Relaxed point defects in CuCd2GaSe4 (I-42m)

Each is one defect in a periodic cell, named by the atoms that it adds and removes. Nearby atoms may have rearranged, and its site needn't be the most stable one. Unless it was free, the lattice is the bulk crystal's, which may come from another functional.

One interstitial Cl atom (Cd12ClCu6Ga6Se24, charge +1), loosely relaxed in r2SCAN+rVV10:
49
Lattice="2.9007 -8.702 -5.893 2.9007 8.702 -5.893 8.702 -2.9007 5.893" pbc="T T T"
Cd 8.591 -0.005 -8.875
Cd 5.994 -2.984 -8.65
Se 4.338 4.383 -7.262
Se 4.343 -1.483 -7.221
Se 10.112 -1.401 -7.24
Se 7.201 1.474 -7.204
Se 7.367 -4.425 -7.026
Cu 3.05 2.738 -6.085
Ga 5.741 0.017 -5.956
Cu 8.49 -2.579 -5.909
Cu 8.658 2.913 -5.915
Ga 5.763 5.797 -5.89
Ga 5.823 -5.839 -5.802
Cu 14.359 -2.971 -5.795
Se 4.36 -4.331 -4.608
Se 9.842 -4.027 -4.603
Se 12.999 -1.414 -4.588
Se 4.306 1.411 -4.557
Se 10.123 1.474 -4.64
Se 7.216 4.352 -4.602
Se 4.256 7.169 -4.571
Se 7.262 -7.27 -4.495
Se 7.115 -1.307 -4.49
Cl 11.947 -6.147 -4.15
Cd 2.901 -5.777 -2.993
Cd 11.614 -2.918 -2.975
Cd 5.756 2.917 -2.984
Cd 11.538 2.911 -2.98
Cd 8.746 -5.8 -2.925
Cd 5.791 -2.955 -2.905
Cd 2.879 -0.068 -2.883
Cd 8.745 0.069 -2.94
Se 10.126 -1.486 -1.356
Se 10.063 4.411 -1.354
Se 10.197 -7.306 -1.328
Se 7.267 -4.372 -1.279
Se 4.367 -1.48 -1.257
Se 7.197 1.468 -1.305
Se 1.513 1.266 -1.077
Ga 8.228 3.344 -0.278
Ga 8.677 -8.675 -0.031
Cu 11.572 -5.813 -0.018
Ga 8.695 -2.905 0.008
Cu 5.745 0.037 0.027
Se 10.144 -4.351 1.305
Se 7.295 -1.375 1.267
Se 10.762 0.785 1.665
Cd 5.759 -2.792 2.84
Cd 8.767 -0.3 3.145

One interstitial Cl atom (Cd12ClCu6Ga6Se24, atomic moments summing to 0.8 μB), loosely relaxed in r2SCAN+rVV10:
49
Lattice="2.9007 -8.702 -5.893 2.9007 8.702 -5.893 8.702 -2.9007 5.893" pbc="T T T"
Cd 5.695 -2.992 -8.986
Cd 5.783 2.785 -8.909
Se 7.169 -4.364 -7.3
Se 10.133 -1.411 -7.337
Se 4.354 4.292 -7.29
Se 7.286 1.405 -7.249
Se 4.431 -1.483 -7.131
Cu 8.416 -2.636 -6.203
Cu 3.272 2.479 -6.167
Ga 5.782 5.741 -5.961
Ga 5.791 -5.823 -5.926
Ga 5.936 -0.107 -5.923
Ga 11.529 -0.059 -5.857
Se 9.709 -4.019 -4.837
Se 4.28 7.157 -4.68
Se 7.262 -7.244 -4.627
Se 4.337 -4.405 -4.607
Se 12.962 -1.556 -4.587
Se 4.564 1.255 -4.577
Se 10.082 1.414 -4.593
Se 7.256 4.339 -4.648
Se 7.281 -1.466 -4.493
Cl 2.246 3.345 -4.346
Se 11.812 -6.096 -3.814
Cd 5.733 -8.719 -3.101
Cd 11.566 -3.194 -3.052
Cd 8.806 -5.812 -3.008
Cd 2.892 0.01 -2.968
Cd 5.803 2.916 -2.992
Cd 11.542 2.861 -2.972
Cd 5.786 -2.995 -2.944
Cd 8.772 -0.023 -2.856
Se 10.227 -1.613 -1.389
Se 7.297 -4.405 -1.324
Se 4.332 -1.493 -1.338
Se 1.43 1.4 -1.283
Se 7.22 1.447 -1.327
Se 10.08 4.35 -1.349
Se 10.077 -7.322 -1.196
Cu 5.799 -5.823 -0.054
Ga 8.355 3.186 -0.134
Cu 11.591 -5.817 0.009
Ga 8.725 -2.938 -0.024
Cu 5.751 -0.013 -0.049
Cu 11.543 5.778 -0.027
Se 7.304 -1.404 1.219
Se 10.134 -4.375 1.322
Cd 5.827 -2.858 2.831
Cd 8.683 -0.015 2.969

One interstitial O atom (Cd12Cu6Ga6OSe24, charge -2), loosely relaxed in r2SCAN+rVV10:
49
Lattice="2.9007 -8.702 -5.893 2.9007 8.702 -5.893 8.702 -2.9007 5.893" pbc="T T T"
Cd 5.842 -2.891 -8.888
Se 10.225 -1.389 -7.275
Se 4.43 4.375 -7.253
Se 7.252 -4.361 -7.229
Se 4.361 -1.477 -7.22
Se 7.254 1.434 -7.183
Ga 5.681 -5.77 -5.962
Cu 8.709 -2.815 -6.028
Cu 3.007 2.852 -6.004
Ga 5.801 -0.029 -5.9
Cu 2.918 -2.876 -5.831
Se 7.075 -7.184 -4.671
Se 10.14 -4.156 -4.655
Se 4.384 7.269 -4.653
Se 4.39 -4.272 -4.554
Se 7.235 -1.504 -4.637
Se 13.107 -1.47 -4.59
Se 4.321 1.382 -4.62
Se 10.187 1.443 -4.578
Se 7.279 4.366 -4.629
Cd 8.87 -5.933 -3.136
Cd 5.754 2.934 -3.059
Cd 5.8 -8.682 -2.983
Cd 2.953 -5.799 -2.987
Cd 8.746 -0.081 -3.026
Cd 11.624 -2.891 -2.95
Cd 11.529 2.963 -2.861
Cd 8.806 5.656 -2.852
Cd 5.852 -2.889 -2.833
Cd 2.905 0.007 -2.839
Se 7.252 1.439 -1.557
Se 7.365 -4.481 -1.396
Se 1.319 1.522 -1.399
Se 10.142 -1.489 -1.3
Se 10.192 -7.24 -1.188
Se 4.483 -1.331 -1.205
Se 10.044 4.184 -1.149
Ga 2.98 -2.857 -0.053
Ga 8.76 -8.685 0.027
Cu 5.851 -5.794 -0.031
Ga 8.73 -3.03 -0.005
Cu 6.057 0.263 0.206
Ga 8.342 2.503 0.38
Se 7.258 -1.675 1.261
Se 10.362 1.377 1.254
Se 10.193 -4.376 1.382
O 7.242 1.417 1.471
Cd 8.565 0.109 2.753
Cu 8.663 -2.959 5.763

One interstitial O atom (Cd12Cu6Ga6OSe24, charge +2), loosely relaxed in r2SCAN+rVV10:
49
Lattice="2.9007 -8.702 -5.893 2.9007 8.702 -5.893 8.702 -2.9007 5.893" pbc="T T T"
Cd 5.743 2.908 -8.862
Cd 8.606 0.031 -8.841
Cd 5.929 -2.909 -8.637
Se 4.318 -1.452 -7.2
Se 10.104 -1.413 -7.245
Se 7.184 1.49 -7.188
Se 4.293 4.386 -7.24
Se 7.333 -4.421 -7.068
Cu 2.906 -2.9 -5.87
Cu 8.589 -2.707 -5.892
Ga 5.727 0.045 -5.893
Ga 5.749 5.799 -5.902
Ga 5.82 -5.828 -5.786
Cu 14.409 -2.957 -5.838
Se 4.347 -4.357 -4.571
Se 9.957 -4.177 -4.627
Se 7.132 -1.377 -4.551
Se 12.995 -1.424 -4.616
Se 4.273 1.48 -4.583
Se 10.102 1.473 -4.636
Se 7.201 4.354 -4.606
Se 4.271 7.21 -4.572
Se 7.266 -7.284 -4.52
Cd 8.779 -5.81 -2.952
Cd 11.596 -2.944 -3
Cd 8.719 0.005 -2.972
Cd 5.789 2.873 -2.958
Cd 11.526 2.927 -2.986
Cd 5.79 -2.934 -2.906
Cd 2.911 -0.04 -2.924
Se 10.183 -7.264 -1.291
Se 7.289 -4.364 -1.299
Se 4.354 -1.462 -1.252
Se 10.17 -1.455 -1.343
Se 7.245 1.433 -1.313
Se 10.078 4.382 -1.33
Se 1.516 1.315 -1.134
Cu 11.583 0.016 -0.071
Ga 8.459 3.102 -0.088
Ga 8.652 -8.671 -0.026
Cu 5.763 -5.751 -0.035
Ga 8.732 -2.889 -0.009
Cu 5.791 0.011 0.024
Se 10.145 -4.348 1.307
Se 7.293 -1.407 1.286
O 9.192 2.37 1.466
Se 10.449 1.09 1.655
Cd 5.758 -2.843 2.876
Cd 8.684 -0.231 3.164

One interstitial O atom (Cd12Cu6Ga6OSe24, charge -1, atomic moments summing to 0.9 μB), loosely relaxed in r2SCAN+rVV10:
49
Lattice="2.9007 -8.702 -5.893 2.9007 8.702 -5.893 8.702 -2.9007 5.893" pbc="T T T"
Cd 5.827 -2.898 -8.886
Cd 8.671 -0.021 -8.839
Se 7.248 -4.365 -7.23
Se 4.373 -1.465 -7.224
Se 10.221 -1.398 -7.246
Se 7.265 1.452 -7.184
Se 4.463 4.416 -7.247
Ga 5.683 -5.763 -5.97
Cu 8.722 -2.857 -6.004
Cu 3.011 2.903 -6.008
Ga 5.815 -0.017 -5.913
Cu 2.934 -2.858 -5.842
Se 7.253 -1.493 -4.65
Se 7.045 -7.189 -4.629
Se 4.392 -4.273 -4.556
Se 10.153 -4.215 -4.635
Se 13.105 -1.455 -4.603
Se 4.329 1.403 -4.647
Se 10.209 1.468 -4.583
Se 7.295 4.366 -4.617
Se 4.363 7.27 -4.644
Cd 8.846 -5.936 -3.114
Cd 8.783 -0.087 -3.053
Cd 5.736 2.946 -3.073
Cd 2.95 -5.796 -2.985
Cd 11.642 -2.887 -2.963
Cd 5.878 -2.875 -2.859
Cd 2.918 0.047 -2.867
Cd 11.547 2.984 -2.859
Cd 8.777 5.644 -2.817
Se 7.235 1.409 -1.584
Se 7.356 -4.464 -1.39
Se 1.329 1.507 -1.38
Se 10.17 -1.471 -1.307
Se 10.208 -7.221 -1.21
Se 4.494 -1.316 -1.204
Se 10.039 4.172 -1.142
Ga 8.762 -8.673 0.016
Cu 5.857 -5.795 -0.025
Ga 8.755 -3.018 -0.042
Ga 2.986 -2.842 0.003
Cu 6.041 0.212 0.241
Ga 8.321 2.476 0.337
Se 7.269 -1.703 1.294
Se 10.305 1.375 1.267
Se 10.198 -4.356 1.37
O 7.147 1.338 1.388
Cd 8.562 0.087 2.783
Cu 8.648 -2.96 5.767

One interstitial O atom (Cd12Cu6Ga6OSe24, charge +1, atomic moments summing to 0.8 μB), loosely relaxed in r2SCAN+rVV10:
49
Lattice="2.9007 -8.702 -5.893 2.9007 8.702 -5.893 8.702 -2.9007 5.893" pbc="T T T"
Cd 5.778 -2.938 -8.883
Se 9.813 -1.764 -7.577
Se 7.35 1.431 -7.255
Se 4.333 4.325 -7.28
Se 7.269 -4.329 -7.22
Se 4.444 -1.38 -7.243
Ga 5.826 -5.766 -5.891
Cu 8.702 -2.901 -5.857
Ga 5.873 0.039 -5.919
Cu 2.926 2.934 -5.898
Cu 3.06 -2.716 -5.821
Se 7.185 4.234 -4.756
Se 4.224 7.173 -4.783
Se 7.267 -7.235 -4.597
Se 10.138 -4.356 -4.567
Se 4.406 -4.316 -4.573
Se 7.285 -1.413 -4.578
Se 13.054 -1.426 -4.598
Se 4.372 1.448 -4.631
Se 10.17 1.472 -4.584
Cd 5.622 -8.713 -3.219
Cd 2.951 -5.805 -2.971
Cd 5.791 2.884 -2.963
Cd 8.729 -5.864 -2.898
Cd 5.843 -2.873 -2.934
Cd 11.59 -2.88 -2.949
Cd 2.942 0.034 -2.944
Cd 8.736 0.015 -2.916
O 8.186 -9.202 -1.486
Se 7.309 -4.315 -1.309
Se 4.372 -1.433 -1.305
Se 10.184 -1.431 -1.288
Se 1.486 1.496 -1.317
Se 7.251 1.471 -1.311
Se 10.089 4.406 -1.333
Se 10.368 -7.046 -1.239
Cu 5.882 -5.819 -0.097
Ga 2.885 -2.924 -0.123
Ga 8.739 -2.868 0.015
Cu 5.82 0.01 0.002
Ga 8.689 2.921 -0.007
Ga 8.923 -8.462 0.059
Se 10.172 -4.306 1.338
Se 7.251 -1.444 1.312
Se 10.111 1.433 1.278
Cd 5.79 -3.075 2.717
Cd 8.688 -5.747 2.953
Cd 8.645 0.022 2.98
Cu 8.658 -2.822 5.789

One interstitial O atom (Cd32Cu16Ga16OSe64), loosely relaxed in r2SCAN+rVV10:
129
Lattice="11.6026 11.6026 0 -11.6026 11.6026 0 0 11.6026 11.7861" pbc="T T T"
Ga 2.93 8.687 0.021
Cu 0.005 11.603 0.019
Cu 5.81 11.587 0.008
Ga -2.904 14.531 0.013
Ga 2.903 14.503 0.005
Cu -5.821 17.381 0.001
Cu -0.006 17.413 0.01
Ga -2.92 20.282 0.004
Se 1.317 4.266 1.137
Se -7.332 12.906 1.122
Se -1.437 7.248 1.28
Se 4.351 7.213 1.329
Se 1.47 10.145 1.304
Se 7.225 10.109 1.312
Se -4.344 10.155 1.289
Se 10.134 13.017 1.266
Se -1.449 13.064 1.298
Se 4.365 13.052 1.293
Se -4.379 15.94 1.325
Se 7.263 15.949 1.286
Se 1.459 15.959 1.3
Se -1.483 18.824 1.308
Se 4.359 18.855 1.281
Se 1.428 21.731 1.276
Cd -5.852 14.303 2.745
Cd 2.705 5.755 2.76
Cd -2.892 5.805 2.928
Cd -5.804 8.712 2.929
Cd 0.014 8.699 2.945
Cd -2.906 11.623 2.947
Cd 2.914 11.61 2.944
Cd 8.671 11.591 2.927
Cd -0.002 14.522 2.942
Cd 5.807 14.516 2.939
Cd 11.568 14.478 2.914
Cd 2.909 17.421 2.94
Cd -0.021 20.283 2.927
Cd 2.88 23.184 2.92
Cd -2.986 17.425 2.992
Cd -5.794 20.236 3
Se -7.588 15.611 4.227
O -6.272 16.873 4.388
Se 1.48 7.224 4.566
Se -1.465 10.139 4.566
Se 4.368 10.163 4.587
Se -4.392 13.078 4.562
Se 1.443 13.051 4.577
Se 7.26 13.059 4.584
Se -1.455 15.973 4.58
Se 4.35 15.955 4.586
Se 10.162 15.952 4.574
Se 7.243 18.847 4.569
Se 1.447 18.863 4.583
Se -1.38 21.831 4.569
Se 4.342 21.758 4.579
Se 1.478 24.685 4.565
Se -4.147 19.066 4.663
Cu -2.923 14.531 5.84
Cu -2.903 8.692 5.872
Cu 2.918 8.703 5.861
Ga -5.804 11.603 5.878
Ga -0.012 11.592 5.86
Cu 2.9 14.501 5.877
Cu 8.718 14.51 5.881
Ga -11.583 17.397 5.872
Ga 0.003 17.417 5.885
Ga 5.805 17.403 5.886
Ga -5.596 17.611 5.926
Cu 2.907 20.304 5.885
Ga -5.784 23.216 5.89
Ga 0.047 23.246 5.898
Cu -2.734 20.472 5.985
Cu 2.889 26.079 5.959
Se 1.439 10.127 7.146
Se -1.48 13.036 7.139
Se 4.359 13.058 7.181
Se -4.353 15.963 7.175
Se 1.456 15.956 7.172
Se 7.267 15.955 7.179
Se 10.161 18.839 7.166
Se -7.241 18.85 7.174
Se -1.399 18.876 7.227
Se 4.359 18.854 7.186
Se 7.249 21.745 7.17
Se -4.317 21.805 7.223
Se 1.481 21.772 7.188
Se 4.368 24.641 7.219
Se -1.417 24.68 7.192
Se 1.458 27.565 7.21
Cd -0.004 8.703 8.821
Cd -2.907 11.608 8.821
Cd 2.896 11.579 8.783
Cd -5.796 14.527 8.843
Cd -0.038 14.502 8.769
Cd 5.805 14.52 8.823
Cd -8.683 17.42 8.849
Cd -2.912 17.421 8.809
Cd 2.901 17.407 8.824
Cd 8.705 17.422 8.828
Cd -5.781 20.302 8.806
Cd 5.811 20.306 8.833
Cd 0.043 20.34 8.862
Cd 2.905 23.207 8.87
Cd -2.863 23.256 8.86
Cd 0.007 26.131 8.863
Se 1.391 13.006 10.394
Se -1.49 15.932 10.426
Se -7.271 21.714 10.426
Se 4.326 15.933 10.47
Se 7.229 18.831 10.484
Se -4.346 18.861 10.477
Se 1.471 18.858 10.488
Se 4.358 21.74 10.491
Se 10.116 21.724 10.464
Se -1.443 21.762 10.49
Se 7.235 24.64 10.476
Se -4.344 24.683 10.482
Se 1.444 24.656 10.497
Se -1.459 27.572 10.491
Se 4.35 27.556 10.49
Se 1.436 30.45 10.476
Ga 2.846 14.448 11.691
Cu -0.065 17.43 11.682
Cu -5.755 23.139 11.682
Cu 11.581 23.174 11.747
Ga -2.91 14.491 11.761
Cu -5.79 17.408 11.775
Ga -8.708 20.297 11.766
Ga -2.894 20.308 11.779
